Relaxed structures from a DFT study of these cases:
- MoCl5 adsorbed on a full inhibitor layer of aniline (bound by aniline + OH* → C6H6N* + H2O; 4.2 per nm²) on Cu2O(100) with 5.6 bridging OH per nm² (a model of copper's native oxide)
- the reaction [C6H6N]* + MoCl5 → Cl* + [C6H6N]MoCl4 at a full inhibitor layer of aniline (bound by aniline + OH* → C6H6N* + H2O; 4.2 per nm²) on Cu2O(100) with 5.6 bridging OH per nm² (a model of copper's native oxide)
- the reaction O-H* + MoCl5 → O-MoCl4* + HCl at a full inhibitor layer of aniline (bound by aniline + OH* → C6H6N* + H2O; 4.2 per nm²) on Cu2O(100) with 5.6 bridging OH per nm² (a model of copper's native oxide)
- MoCl5 adsorbed on a full inhibitor layer of aniline (bound by aniline + OH* → C6H6N* + H2O; 4.2 per nm²), less one molecule per cell, on Cu2O(100) with 5.6 bridging OH per nm² (a model of copper's native oxide)
- the reaction O-H* + MoCl5 → O-MoCl4* + HCl at a full inhibitor layer of aniline (bound by aniline + OH* → C6H6N* + H2O; 4.2 per nm²), less one molecule per cell, on Cu2O(100) with 5.6 bridging OH per nm² (a model of copper's native oxide)
- the reaction [C6H6N]* + MoCl5 → Cl* + [C6H6N]MoCl4 at a full inhibitor layer of aniline (bound by aniline + OH* → C6H6N* + H2O; 4.2 per nm²), less one molecule per cell, on Cu2O(100) with 5.6 bridging OH per nm² (a model of copper's native oxide)

They can include metastable forms and reference structures, such as a clean host or a free molecule. Learned potentials proposed many of the starting structures, and made any amorphous part.

A slab (C36Cl4Cu64H45MoN6O34, net moment 1 μB), relaxed in r2SCAN+rVV10 with the first 56 atoms held:
190
Lattice="11.9648 0 0 0 11.9648 0 0 0 30" pbc="T T F"
H 2.984 0.804 6.008
H 8.967 0.816 6.012
H 5.975 3.802 6.002
H 11.955 3.81 6.005
H 2.991 6.791 6.003
H 8.97 6.787 6
H 5.982 9.79 6.003
H 11.963 9.783 6.015
O 5.976 2.989 6.521
O 11.957 2.994 6.521
O 2.989 5.976 6.522
O 8.971 5.975 6.521
O 5.98 8.975 6.521
O 11.962 8.967 6.53
O 2.984 11.954 6.526
O 8.966 11.963 6.525
Cu 1.565 0.014 7.71
Cu 4.402 0.014 7.711
Cu 7.549 0.019 7.712
Cu 10.384 0.017 7.71
Cu 1.411 3.013 7.706
Cu 4.558 3.011 7.706
Cu 7.394 3.013 7.707
Cu 10.54 3.014 7.707
Cu 1.57 6.001 7.707
Cu 4.406 5.999 7.709
Cu 7.552 5.999 7.706
Cu 10.388 6.001 7.708
Cu 1.416 8.988 7.714
Cu 4.563 8.997 7.707
Cu 7.397 8.995 7.708
Cu 10.542 8.988 7.713
O 5.975 0.001 8.656
O 2.984 2.989 8.651
O 8.967 2.991 8.653
O 5.98 5.982 8.652
O 11.962 5.983 8.652
O 2.992 8.972 8.655
O 8.968 8.971 8.656
O 11.957 11.963 8.655
Cu 2.983 1.487 9.713
Cu 5.978 1.505 9.71
Cu 8.969 1.488 9.714
Cu 11.959 1.503 9.708
Cu 2.985 4.491 9.708
Cu 5.98 4.481 9.716
Cu 8.97 4.493 9.71
Cu 11.96 4.482 9.714
Cu 2.989 7.469 9.715
Cu 5.978 7.486 9.708
Cu 8.969 7.469 9.718
Cu 11.961 7.485 9.71
Cu 2.986 10.476 9.71
Cu 5.977 10.463 9.717
Cu 8.969 10.476 9.71
Cu 11.958 10.46 9.715
O 3.098 0.003 10.779
O 0.141 2.991 10.798
O 5.886 2.989 10.799
O 3.024 5.962 10.798
O 8.982 5.975 10.806
O 6.044 8.978 10.796
O 11.919 8.976 10.761
O 8.757 11.959 10.765
Cu 10.336 0.03 11.691
Cu 1.501 8.806 11.715
Cu 1.551 0.116 11.757
Cu 7.44 3.015 11.785
Cu 10.548 3.025 11.786
Cu 4.487 8.83 11.751
Cu 10.455 8.885 11.848
Cu 1.633 2.988 11.92
Cu 1.541 5.908 11.91
Cu 10.506 5.916 11.86
Cu 4.532 5.999 11.878
Cu 7.498 6.007 11.909
Cu 7.519 8.907 11.905
Cu 7.332 11.919 11.938
Cu 4.472 2.954 11.989
Cu 4.432 11.951 12.045
O 11.897 0.179 12.626
O 8.991 3.013 12.772
O 2.976 8.692 12.753
O 0.025 5.911 12.968
O 6.002 6.111 12.996
O 9.028 8.766 12.968
O 3.036 2.855 13.135
O 5.916 11.878 13.114
Cu 2.695 10.596 13.31
Cu 0.19 10.558 13.537
Cu 9.105 1.416 13.684
Cu 9.168 10.468 13.694
Cu 0.177 1.601 13.783
Cu 3.153 7.219 13.837
Cu 0.061 7.584 13.798
Cu 2.756 1.047 13.884
Cu 6.21 1.534 13.945
Cu 0.189 4.317 13.91
Cu 6.22 4.487 13.858
Cu 9.181 4.497 13.869
Cu 3.197 4.516 13.965
Cu 9.263 7.19 13.951
Cu 6.46 7.575 14.056
Cu 6.431 10.343 14.088
N 0.37 9.167 14.778
O 9.204 11.935 14.818
N 6.629 3.043 14.981
H 7.653 3.034 15
H 1.366 9.097 15.017
Cl 4.054 10.172 15.041
N 0.569 2.889 15.086
N 3.586 5.95 15.142
H 8.101 8.964 15.076
H 1.585 2.952 15.164
H 10.66 5.687 15.179
N 9.642 5.785 15.157
H 4.607 5.933 15.2
N 7.087 8.934 15.198
H 9.974 11.914 15.406
H 10.081 2.063 15.847
O 2.634 0.649 15.852
H 4.104 3.078 15.936
H 1.042 6.396 15.923
H 0.308 11.591 15.909
C 11.683 9.522 16.015
H 7.194 6.408 16.141
C 6.212 3.064 16.344
C 0.068 2.758 16.409
H 10.974 7.551 16.408
C 9.204 5.757 16.513
C 3.09 6.048 16.468
C 11.797 10.822 16.516
H 4.968 8.101 16.641
C 6.858 9.109 16.593
C 10.745 2.296 16.676
C 4.87 3.069 16.71
C 1.743 6.281 16.749
C 11.085 8.551 16.804
C 7.92 6.131 16.901
H 8.684 10.204 16.866
H 8.227 3.093 17.049
Mo 3.365 11.541 16.985
Cl 5.556 0.045 17.194
H 11.113 5.072 17.213
C 5.715 8.63 17.221
C 7.186 3.042 17.339
H 1.887 3.479 17.276
H 5.025 5.734 17.327
C 7.808 9.794 17.356
C 0.9 3.081 17.482
C 10.121 5.397 17.503
C 3.982 5.934 17.536
Cl 2.457 9.533 17.667
C 11.461 11.093 17.835
C 10.32 2.125 17.986
C 4.526 3.035 18.052
C 1.317 6.401 18.064
C 10.711 8.833 18.112
H 11.657 0.11 18.239
H 9.336 1.714 18.175
C 7.586 6.18 18.247
H 3.485 3.028 18.339
H 0.279 6.612 18.27
H 6.593 6.494 18.536
C 5.525 8.832 18.582
C 10.941 10.093 18.644
C 6.835 2.988 18.677
H 10.253 8.056 18.712
C 7.62 9.978 18.716
C 0.465 2.927 18.79
C 9.783 5.457 18.847
C 3.549 6.045 18.847
Cl 2.8 0.434 19.049
C 5.496 2.982 19.043
H 4.623 8.456 19.047
C 11.156 2.438 19.051
C 2.209 6.281 19.122
C 8.511 5.859 19.229
C 6.476 9.497 19.341
H 8.365 10.52 19.284
H 7.614 2.968 19.431
H 1.133 3.184 19.603
H 10.527 5.189 19.589
H 4.268 5.937 19.652
H 10.713 10.299 19.683
H 10.818 2.296 20.07
H 5.205 2.928 20.085
H 1.863 6.386 20.143
H 8.238 5.917 20.276
H 6.319 9.657 20.401

A slab (C36Cl5Cu64H46MoN6O34, net moment 1 μB), relaxed in r2SCAN+rVV10 with the first 56 atoms held:
192
Lattice="11.9648 0 0 0 11.9648 0 0 0 30" pbc="T T F"
H 2.984 0.804 6.008
H 8.967 0.816 6.012
H 5.975 3.802 6.002
H 11.955 3.81 6.005
H 2.991 6.791 6.003
H 8.97 6.787 6
H 5.982 9.79 6.003
H 11.963 9.783 6.015
O 5.976 2.989 6.521
O 11.957 2.994 6.521
O 2.989 5.976 6.522
O 8.971 5.975 6.521
O 5.98 8.975 6.521
O 11.962 8.967 6.53
O 2.984 11.954 6.526
O 8.966 11.963 6.525
Cu 1.565 0.014 7.71
Cu 4.402 0.014 7.711
Cu 7.549 0.019 7.712
Cu 10.384 0.017 7.71
Cu 1.411 3.013 7.706
Cu 4.558 3.011 7.706
Cu 7.394 3.013 7.707
Cu 10.54 3.014 7.707
Cu 1.57 6.001 7.707
Cu 4.406 5.999 7.709
Cu 7.552 5.999 7.706
Cu 10.388 6.001 7.708
Cu 1.416 8.988 7.714
Cu 4.563 8.997 7.707
Cu 7.397 8.995 7.708
Cu 10.542 8.988 7.713
O 5.975 0.001 8.656
O 2.984 2.989 8.651
O 8.967 2.991 8.653
O 5.98 5.982 8.652
O 11.962 5.983 8.652
O 2.992 8.972 8.655
O 8.968 8.971 8.656
O 11.957 11.963 8.655
Cu 2.983 1.487 9.713
Cu 5.978 1.505 9.71
Cu 8.969 1.488 9.714
Cu 11.959 1.503 9.708
Cu 2.985 4.491 9.708
Cu 5.98 4.481 9.716
Cu 8.97 4.493 9.71
Cu 11.96 4.482 9.714
Cu 2.989 7.469 9.715
Cu 5.978 7.486 9.708
Cu 8.969 7.469 9.718
Cu 11.961 7.485 9.71
Cu 2.986 10.476 9.71
Cu 5.977 10.463 9.717
Cu 8.969 10.476 9.71
Cu 11.958 10.46 9.715
O 0.006 2.979 10.781
O 5.993 2.996 10.78
O 2.957 5.975 10.804
O 9 5.978 10.808
O 0.035 8.972 10.769
O 5.902 8.973 10.761
O 2.817 11.959 10.795
O 9.162 11.963 10.792
Cu 4.408 0.1 11.709
Cu 7.557 0.103 11.698
Cu 10.427 8.884 11.736
Cu 1.505 3.037 11.839
Cu 4.497 3.074 11.84
Cu 7.519 3.111 11.797
Cu 10.483 3.062 11.847
Cu 7.428 8.931 11.764
Cu 1.456 5.9 11.894
Cu 10.516 5.921 11.887
Cu 4.466 6.012 11.87
Cu 7.498 6.018 11.889
Cu 1.529 8.901 11.855
Cu 4.433 8.888 11.854
Cu 1.441 11.877 12.047
Cu 10.601 11.956 11.996
O 5.98 0.254 12.647
O 8.919 8.864 12.801
O 3.002 3.099 12.897
O 8.989 3.158 12.896
O 5.973 6.079 12.937
O 0.002 5.797 12.963
O 2.986 8.827 12.971
O 0.022 11.869 13.226
Cu 6.124 10.564 13.491
Cu 8.849 1.44 13.574
Cu 8.973 10.503 13.642
Cu 3.19 1.441 13.686
Cu 3.361 10.468 13.71
Cu 6.173 1.749 13.752
Cu 0.281 4.277 13.921
Cu 6.159 4.493 13.877
Cu 3.186 4.633 13.918
Cu 9.125 4.717 13.9
Cu 9.165 7.394 13.904
Cu 6.008 7.702 13.863
Cu 0.497 1.479 14.038
Cl 11.816 8.8 13.977
Cu 3.247 7.343 14.052
O 3.585 0.001 14.83
O 8.819 0.004 14.751
N 6.412 9.263 14.837
H 7.434 9.23 14.925
Cu 11.637 10.748 14.997
H 10.097 2.348 15.086
N 6.509 3.071 15.067
N 0.675 2.947 15.217
H 7.519 3.142 15.207
N 3.639 5.913 15.211
H 10.534 6.037 15.237
N 9.515 6.051 15.161
H 4.442 0.026 15.294
H 4.659 5.871 15.26
H 9.567 0.081 15.365
H 1.623 3.119 15.55
H 3.972 2.424 15.649
H 6.759 11.709 15.844
H 7.173 7.077 16.023
Cu 2.274 11.103 16.007
C 10.444 2.425 16.115
H 1.065 5.94 16.056
C 5.896 9.749 16.088
C 11.779 2.781 16.329
Cl 2.153 8.901 16.338
C 5.903 3.037 16.354
C 4.574 2.652 16.527
C 3.158 5.837 16.544
C 8.975 6.002 16.474
H 8.827 10.178 16.481
C 6.149 11.073 16.483
H 4.954 7.913 16.633
C 7.761 6.604 16.806
N 11.237 11.386 16.784
C 1.799 5.86 16.855
C 5.177 8.927 16.942
H 11.642 0.338 16.978
H 8.592 1.784 16.969
C 9.599 2.131 17.169
H 10.658 4.928 17.249
H 5.14 5.709 17.343
Cl 11.111 8.049 17.291
H 7.652 3.758 17.378
C 6.647 3.373 17.491
C 9.719 5.406 17.496
C 9.105 10.349 17.514
C 0.259 2.898 17.647
C 4.086 5.786 17.584
Mo 0.453 9.905 17.647
C 5.707 11.538 17.714
C 4.031 2.542 17.796
H 1.279 3.198 17.842
C 10.292 11.034 17.792
H 3.008 2.219 17.906
H 5.932 0.59 18.011
Cl 1.909 11.961 18.034
C 7.343 6.654 18.13
C 1.397 5.855 18.186
C 4.728 9.396 18.174
H 7.421 9.339 18.326
H 0.342 5.905 18.419
H 6.415 7.156 18.375
C 10.046 2.257 18.48
C 8.337 9.866 18.547
C 4.993 10.7 18.565
C 11.357 2.652 18.707
C 6.105 3.232 18.761
C 9.303 5.471 18.816
H 4.141 8.74 18.808
C 4.797 2.798 18.925
C 3.679 5.799 18.907
C 8.114 6.107 19.146
C 10.69 11.219 19.132
C 2.326 5.832 19.218
H 9.381 2.035 19.306
H 11.551 11.836 19.359
H 4.628 11.069 19.515
H 6.716 3.486 19.62
H 9.924 5.034 19.589
H 11.73 2.755 19.72
H 4.427 5.764 19.692
Cl 1.218 9.235 19.738
H 4.365 2.691 19.913
C 8.742 10.025 19.877
H 1.994 5.861 20.249
H 7.79 6.176 20.178
C 9.909 10.698 20.168
H 8.13 9.619 20.673
H 10.231 10.837 21.192

A slab (C30ClCu64H40N5O34), relaxed in r2SCAN+rVV10 with the first 56 atoms held:
174
Lattice="11.9648 0 0 0 11.9648 0 0 0 30" pbc="T T F"
H 2.984 0.804 6.008
H 8.967 0.816 6.012
H 5.975 3.802 6.002
H 11.955 3.81 6.005
H 2.991 6.791 6.003
H 8.97 6.787 6
H 5.982 9.79 6.003
H 11.963 9.783 6.015
O 5.976 2.989 6.521
O 11.957 2.994 6.521
O 2.989 5.976 6.522
O 8.971 5.975 6.521
O 5.98 8.975 6.521
O 11.962 8.967 6.53
O 2.984 11.954 6.526
O 8.966 11.963 6.525
Cu 1.565 0.014 7.71
Cu 4.402 0.014 7.711
Cu 7.549 0.019 7.712
Cu 10.384 0.017 7.71
Cu 1.411 3.013 7.706
Cu 4.558 3.011 7.706
Cu 7.394 3.013 7.707
Cu 10.54 3.014 7.707
Cu 1.57 6.001 7.707
Cu 4.406 5.999 7.709
Cu 7.552 5.999 7.706
Cu 10.388 6.001 7.708
Cu 1.416 8.988 7.714
Cu 4.563 8.997 7.707
Cu 7.397 8.995 7.708
Cu 10.542 8.988 7.713
O 5.975 0.001 8.656
O 2.984 2.989 8.651
O 8.967 2.991 8.653
O 5.98 5.982 8.652
O 11.962 5.983 8.652
O 2.992 8.972 8.655
O 8.968 8.971 8.656
O 11.957 11.963 8.655
Cu 2.983 1.487 9.713
Cu 5.978 1.505 9.71
Cu 8.969 1.488 9.714
Cu 11.959 1.503 9.708
Cu 2.985 4.491 9.708
Cu 5.98 4.481 9.716
Cu 8.97 4.493 9.71
Cu 11.96 4.482 9.714
Cu 2.989 7.469 9.715
Cu 5.978 7.486 9.708
Cu 8.969 7.469 9.718
Cu 11.961 7.485 9.71
Cu 2.986 10.476 9.71
Cu 5.977 10.463 9.717
Cu 8.969 10.476 9.71
Cu 11.958 10.46 9.715
O 0.02 2.988 10.785
O 6.034 2.994 10.792
O 2.962 5.974 10.799
O 9.039 5.978 10.809
O 5.978 8.974 10.786
O 11.934 8.979 10.801
O 2.969 11.956 10.778
O 8.915 11.958 10.777
Cu 1.476 0.012 11.841
Cu 7.415 0.057 11.833
Cu 10.42 0.073 11.82
Cu 1.544 2.996 11.823
Cu 7.544 3.044 11.85
Cu 4.507 5.939 11.817
Cu 1.477 8.943 11.826
Cu 4.466 8.923 11.834
Cu 7.479 8.893 11.846
Cu 4.438 0.047 11.869
Cu 4.542 2.99 11.863
Cu 10.509 3.018 11.886
Cu 1.478 5.94 11.927
Cu 10.553 5.946 11.899
Cu 7.54 5.972 11.889
Cu 10.462 8.955 11.885
O 11.925 0.132 12.856
O 5.933 0.165 12.914
O 3.037 2.903 12.903
O 6.001 5.991 12.91
O 2.956 8.841 12.886
O 8.965 8.801 12.925
O 9.016 3.016 12.957
O 0.023 5.974 13.013
Cu 2.906 1.242 13.736
Cu 8.873 1.337 13.735
Cu 6.022 10.444 13.672
Cu 3.154 10.486 13.712
Cu 3.09 4.527 13.804
Cu 3.226 7.216 13.756
Cu 5.901 7.62 13.825
Cu 8.947 10.429 13.776
Cu 0.28 1.645 13.874
Cu 6.255 1.714 13.881
Cu 0.181 4.379 13.893
Cu 6.172 4.428 13.899
Cu 9.181 4.592 13.935
Cu 9.193 7.265 13.927
Cu 11.625 10.544 13.856
O 8.792 11.863 14.929
N 6.157 9.084 14.988
N 3.447 5.869 15.074
O 2.948 11.835 15.071
N 0.544 2.999 15.157
N 6.513 3.07 15.172
N 9.519 5.94 15.216
H 4.426 5.722 15.324
H 0.956 6.8 15.278
H 7.138 9.119 15.27
H 10.033 2.106 15.42
H 3.998 2.278 15.373
H 1.528 3.152 15.383
H 7.497 3.197 15.41
H 10.522 5.866 15.387
H 9.542 11.877 15.538
H 7.019 6.751 15.64
Cu 1.491 10.708 15.576
H 3.69 11.864 15.699
H 3.763 8.189 15.779
Cl 11.674 9.548 15.782
C 5.365 9.578 16.061
C 1.397 6.523 16.233
C 4.449 2.493 16.342
C 2.693 5.997 16.263
C 10.496 2.346 16.376
C 11.789 2.873 16.37
C 5.769 2.951 16.369
C 4.112 9.038 16.354
C 8.836 5.965 16.459
C 7.527 6.445 16.551
H 6.794 11.094 16.604
C 5.828 10.654 16.836
C 0.711 6.743 17.42
H 11.684 7.178 17.386
C 3.328 9.558 17.383
H 8.828 1.67 17.532
H 2.727 1.897 17.459
C 3.735 2.291 17.512
H 4.268 5.257 17.526
C 3.268 5.678 17.498
C 9.822 2.103 17.563
C 0.394 3.235 17.594
C 6.341 3.251 17.609
H 1.368 3.71 17.61
H 10.466 5.129 17.583
C 9.469 5.55 17.634
H 2.384 9.077 17.619
H 7.351 3.644 17.653
C 6.897 6.582 17.779
H 5.894 6.993 17.818
C 5.046 11.171 17.86
C 3.789 10.634 18.138
H 5.416 0.046 18.435
C 1.289 6.437 18.649
C 4.313 2.576 18.745
C 2.571 5.901 18.678
C 10.419 2.411 18.782
C 11.681 2.993 18.784
C 5.615 3.065 18.781
C 8.835 5.683 18.863
H 3.184 11.042 18.939
C 7.553 6.215 18.95
H 3.043 5.653 19.623
H 0.744 6.619 19.567
H 9.9 2.214 19.712
H 3.755 2.421 19.661
H 0.187 3.275 19.72
H 6.08 3.312 19.728
H 9.358 5.364 19.758
H 7.068 6.336 19.911

A slab (C30Cl5Cu64H41MoN5O35, net moment 3 μB), relaxed in r2SCAN+rVV10 with the first 56 atoms held:
181
Lattice="11.9648 0 0 0 11.9648 0 0 0 27.5" pbc="T T F"
H 2.984 0.804 6.008
H 8.967 0.816 6.012
H 5.975 3.802 6.002
H 11.955 3.81 6.005
H 2.991 6.791 6.003
H 8.97 6.787 6
H 5.982 9.79 6.003
H 11.963 9.783 6.015
O 5.976 2.989 6.521
O 11.957 2.994 6.521
O 2.989 5.976 6.522
O 8.971 5.975 6.521
O 5.98 8.975 6.521
O 11.962 8.967 6.53
O 2.984 11.954 6.526
O 8.966 11.963 6.525
Cu 1.565 0.014 7.71
Cu 4.402 0.014 7.711
Cu 7.549 0.019 7.711
Cu 10.384 0.017 7.71
Cu 1.411 3.013 7.706
Cu 4.558 3.011 7.706
Cu 7.394 3.013 7.707
Cu 10.54 3.014 7.707
Cu 1.57 6.001 7.706
Cu 4.406 5.999 7.708
Cu 7.552 5.999 7.706
Cu 10.388 6.001 7.708
Cu 1.416 8.988 7.714
Cu 4.563 8.997 7.706
Cu 7.397 8.995 7.708
Cu 10.542 8.988 7.713
O 5.975 0.001 8.656
O 2.984 2.989 8.651
O 8.967 2.991 8.653
O 5.98 5.982 8.652
O 11.962 5.983 8.652
O 2.992 8.972 8.655
O 8.968 8.971 8.656
O 11.957 11.963 8.655
Cu 2.983 1.487 9.713
Cu 5.978 1.505 9.71
Cu 8.969 1.488 9.714
Cu 11.959 1.503 9.708
Cu 2.985 4.491 9.708
Cu 5.98 4.481 9.716
Cu 8.97 4.493 9.71
Cu 11.96 4.482 9.714
Cu 2.989 7.469 9.715
Cu 5.978 7.486 9.708
Cu 8.969 7.469 9.718
Cu 11.961 7.485 9.71
Cu 2.986 10.476 9.71
Cu 5.977 10.463 9.717
Cu 8.969 10.476 9.71
Cu 11.958 10.46 9.715
O 0.037 2.993 10.794
O 5.972 2.991 10.78
O 2.936 5.973 10.799
O 9.039 5.976 10.8
O 6.03 8.975 10.79
O 11.916 8.972 10.782
O 3.026 11.962 10.783
O 8.927 11.957 10.785
Cu 1.512 0.094 11.819
Cu 10.44 0.091 11.821
Cu 7.503 2.983 11.79
Cu 10.49 2.996 11.836
Cu 4.469 6.023 11.825
Cu 7.527 6.037 11.85
Cu 1.483 8.903 11.79
Cu 4.514 8.908 11.822
Cu 1.542 3.026 11.858
Cu 4.514 3.03 11.892
Cu 1.48 5.942 11.942
Cu 10.511 5.915 11.918
Cu 7.504 8.921 11.894
Cu 10.466 8.909 11.909
Cu 4.508 11.931 11.876
Cu 7.454 11.911 11.886
O 11.954 0.201 12.843
O 2.987 8.814 12.832
O 8.979 2.972 12.871
O 5.987 6.151 12.86
O 3.023 3.075 12.952
O 8.982 8.8 12.984
O 5.976 11.88 12.977
O 0.002 5.9 13.056
Cu 0.173 10.505 13.633
Cu 6.209 4.558 13.742
Cu 3.036 10.466 13.657
Cu 8.946 1.361 13.772
Cu 6.197 1.548 13.816
Cu 3.072 1.468 13.856
Cu 0.319 1.647 13.948
Cu 8.99 4.5 13.917
Cu 3.134 7.296 13.887
Cu 0.107 7.563 13.886
Cu 9.071 10.391 13.881
Cu 3.125 4.602 13.987
Cu 9.146 7.242 13.96
Cu 6.063 7.646 13.954
Cu 6.136 10.352 14.007
Cu 0.299 4.363 14.058
O 6.49 3.094 14.798
O 2.966 11.873 14.835
N 0.428 9.118 14.887
O 9.002 11.885 14.924
H 1.429 9.157 15.091
H 10.47 5.712 15.2
N 9.454 5.827 15.157
N 3.477 5.994 15.192
N 0.595 2.957 15.27
H 4.492 5.933 15.298
N 6.304 8.967 15.268
H 9.947 2.477 15.421
H 3.632 9.05 15.419
H 1.579 2.981 15.545
H 5.82 3.083 15.51
H 3.662 11.852 15.509
H 7.283 8.929 15.559
H 9.679 11.939 15.614
H 6.946 6.329 16.036
H 0.978 6.724 15.952
H 10.37 7.906 16.133
C 11.692 9.578 16.053
H 0.949 11.344 16.267
C 10.422 2.549 16.399
Cl 3.878 2.581 16.406
C 4.118 9.126 16.39
C 5.509 9.066 16.447
Cl 6.155 0.248 16.456
C 11.787 2.833 16.462
C 8.991 5.861 16.502
C 2.936 6.033 16.508
C 10.63 8.855 16.582
C 0.106 10.782 16.663
C 7.671 6.164 16.831
C 1.632 6.444 16.775
H 10.926 5.363 17.284
H 4.765 5.333 17.374
H 8.614 2.143 17.468
C 9.672 2.368 17.549
C 9.908 5.643 17.532
H 2.279 9.317 17.477
C 3.36 9.27 17.542
C 3.764 5.694 17.579
C 0.422 2.972 17.716
C 6.122 9.164 17.696
C 9.945 9.321 17.699
H 1.479 3.207 17.785
H 7.203 9.173 17.753
C 11.373 11.25 17.767
C 1.19 6.563 18.088
H 9.158 8.708 18.124
H 11.672 0.221 18.223
Mo 5.211 1.4 18.188
C 7.295 6.28 18.163
H 0.192 6.939 18.278
C 10.297 10.529 18.285
H 6.272 6.534 18.405
Cl 6.14 3.39 18.696
C 10.275 2.485 18.798
C 3.979 9.333 18.785
C 11.628 2.797 18.87
C 3.315 5.791 18.885
C 9.53 5.767 18.859
C 5.364 9.278 18.852
Cl 3.239 0.804 19.114
H 9.751 10.905 19.142
C 8.22 6.096 19.185
C 2.025 6.239 19.15
H 10.265 5.595 19.636
H 9.687 2.347 19.697
H 3.982 5.521 19.696
H 3.387 9.437 19.684
Cl 6.553 0.337 19.762
H 0.148 2.902 19.834
H 5.867 9.352 19.808
H 7.916 6.195 20.219
H 1.677 6.342 20.17

A slab (C30Cl5Cu64H41MoN5O35, net moment 1 μB), relaxed in r2SCAN+rVV10 with the first 56 atoms held:
181
Lattice="11.9648 0 0 0 11.9648 0 0 0 27.5" pbc="T T F"
H 2.984 0.804 6.008
H 8.967 0.816 6.012
H 5.975 3.802 6.002
H 11.955 3.81 6.005
H 2.991 6.791 6.003
H 8.97 6.787 6
H 5.982 9.79 6.003
H 11.963 9.783 6.015
O 5.976 2.989 6.521
O 11.957 2.994 6.521
O 2.989 5.976 6.522
O 8.971 5.975 6.521
O 5.98 8.975 6.521
O 11.962 8.967 6.53
O 2.984 11.954 6.526
O 8.966 11.963 6.525
Cu 1.565 0.014 7.71
Cu 4.402 0.014 7.711
Cu 7.549 0.019 7.711
Cu 10.384 0.017 7.71
Cu 1.411 3.013 7.706
Cu 4.558 3.011 7.706
Cu 7.394 3.013 7.707
Cu 10.54 3.014 7.707
Cu 1.57 6.001 7.706
Cu 4.406 5.999 7.708
Cu 7.552 5.999 7.706
Cu 10.388 6.001 7.708
Cu 1.416 8.988 7.714
Cu 4.563 8.997 7.706
Cu 7.397 8.995 7.708
Cu 10.542 8.988 7.713
O 5.975 0.001 8.656
O 2.984 2.989 8.651
O 8.967 2.991 8.653
O 5.98 5.982 8.652
O 11.962 5.983 8.652
O 2.992 8.972 8.655
O 8.968 8.971 8.656
O 11.957 11.963 8.655
Cu 2.983 1.487 9.713
Cu 5.978 1.505 9.71
Cu 8.969 1.488 9.714
Cu 11.959 1.503 9.708
Cu 2.985 4.491 9.708
Cu 5.98 4.481 9.716
Cu 8.97 4.493 9.71
Cu 11.96 4.482 9.714
Cu 2.989 7.469 9.715
Cu 5.978 7.486 9.708
Cu 8.969 7.469 9.718
Cu 11.961 7.485 9.71
Cu 2.986 10.476 9.71
Cu 5.977 10.463 9.717
Cu 8.969 10.476 9.71
Cu 11.958 10.46 9.715
O 6.056 2.993 10.784
O 11.862 2.993 10.794
O 2.948 5.976 10.801
O 9.039 5.976 10.795
O 6.052 8.972 10.791
O 11.924 8.968 10.799
O 3.033 11.961 10.765
O 8.956 11.96 10.786
Cu 1.523 0.017 11.787
Cu 10.485 0.022 11.796
Cu 1.452 3.02 11.772
Cu 4.527 3.027 11.796
Cu 4.499 6.032 11.808
Cu 1.494 8.931 11.821
Cu 4.547 8.924 11.85
Cu 4.546 11.96 11.795
Cu 7.473 0 11.857
Cu 7.487 2.928 11.938
Cu 10.4 2.959 11.923
Cu 1.476 5.974 11.926
Cu 7.544 6.041 11.854
Cu 10.501 5.961 11.917
Cu 7.523 9.01 11.907
Cu 10.46 8.962 11.924
O 0.031 0.06 12.827
O 2.983 3.081 12.786
O 5.987 0.008 12.91
O 6.018 6.125 12.861
O 3.012 8.845 12.864
O 11.957 5.971 13.044
O 8.981 8.976 13.036
O 8.938 2.884 13.057
Cu 3.108 1.468 13.678
Cu 3.153 10.467 13.725
Cu 0.305 1.585 13.845
Cu 5.933 4.518 13.755
Cu 3.122 4.619 13.81
Cu 0.207 10.461 13.801
Cu 5.786 1.589 13.873
Cu 9.074 4.488 13.949
Cu 3.123 7.314 13.9
Cu 9.141 7.356 13.926
Cu 0.195 7.593 13.928
Cu 6.114 7.672 13.885
Cu 6.035 10.414 13.919
Cu 9.471 10.502 13.943
Cu 9.45 1.364 13.968
Cu 0.305 4.406 13.988
O 3.061 11.962 14.777
O 5.542 3.133 14.887
N 0.61 9.074 15.004
O 10.064 11.905 14.984
N 0.771 2.946 15.06
H 1.793 2.946 15.088
N 3.469 5.932 15.113
N 9.442 5.918 15.104
N 6.418 9.031 15.141
H 1.631 9.126 15.052
H 4.485 5.869 15.21
H 10.457 5.865 15.22
H 7.432 9.122 15.237
H 3.677 0.032 15.532
H 6.094 3.073 15.684
Cl 7.047 0.468 15.815
H 6.864 6.313 15.766
H 3.894 8.446 15.902
H 9.643 11.912 15.858
H 10.227 3.135 16.022
H 1.125 6.854 16.089
H 10.269 8.227 16.085
C 0.128 9.333 16.323
C 0.336 2.695 16.392
C 2.93 5.742 16.42
C 8.871 5.916 16.413
C 5.866 9.094 16.444
C 7.512 6.148 16.624
C 4.544 8.752 16.719
C 10.962 2.814 16.759
C 1.71 6.29 16.809
C 10.873 8.824 16.764
H 1.845 10.517 16.846
H 2.323 2.217 17.065
H 4.619 4.578 17.054
C 0.909 10.092 17.197
C 1.277 2.303 17.347
H 7.724 9.726 17.312
C 3.683 5.033 17.361
H 10.75 5.51 17.362
C 9.697 5.712 17.518
C 6.686 9.484 17.511
Cl 4.284 0.176 17.625
C 7.003 6.217 17.913
C 4.069 8.746 18.027
C 10.575 2.552 18.065
Cl 6.656 2.903 18.052
C 1.279 6.174 18.127
H 5.952 6.434 18.061
C 10.457 9.044 18.072
Mo 6.47 0.653 18.223
H 3.044 8.448 18.213
H 9.536 2.673 18.343
H 0.355 6.658 18.423
H 9.518 8.621 18.409
C 0.492 10.304 18.502
C 0.884 2.039 18.649
Cl 8.612 11.886 18.605
C 3.247 4.913 18.671
C 9.18 5.758 18.805
C 6.206 9.487 18.818
C 11.249 9.777 18.949
C 11.512 2.158 19.015
C 7.833 6.024 19.012
C 2.046 5.494 19.065
C 4.893 9.107 19.083
H 1.116 10.888 19.168
H 1.632 1.743 19.376
H 3.852 4.362 19.382
H 9.843 5.589 19.647
H 6.873 9.754 19.629
H 11.199 1.95 20.031
H 7.427 6.074 20.015
H 10.92 9.946 19.966
H 1.708 5.412 20.09
H 4.518 9.107 20.099
Cl 5.929 0.698 20.479
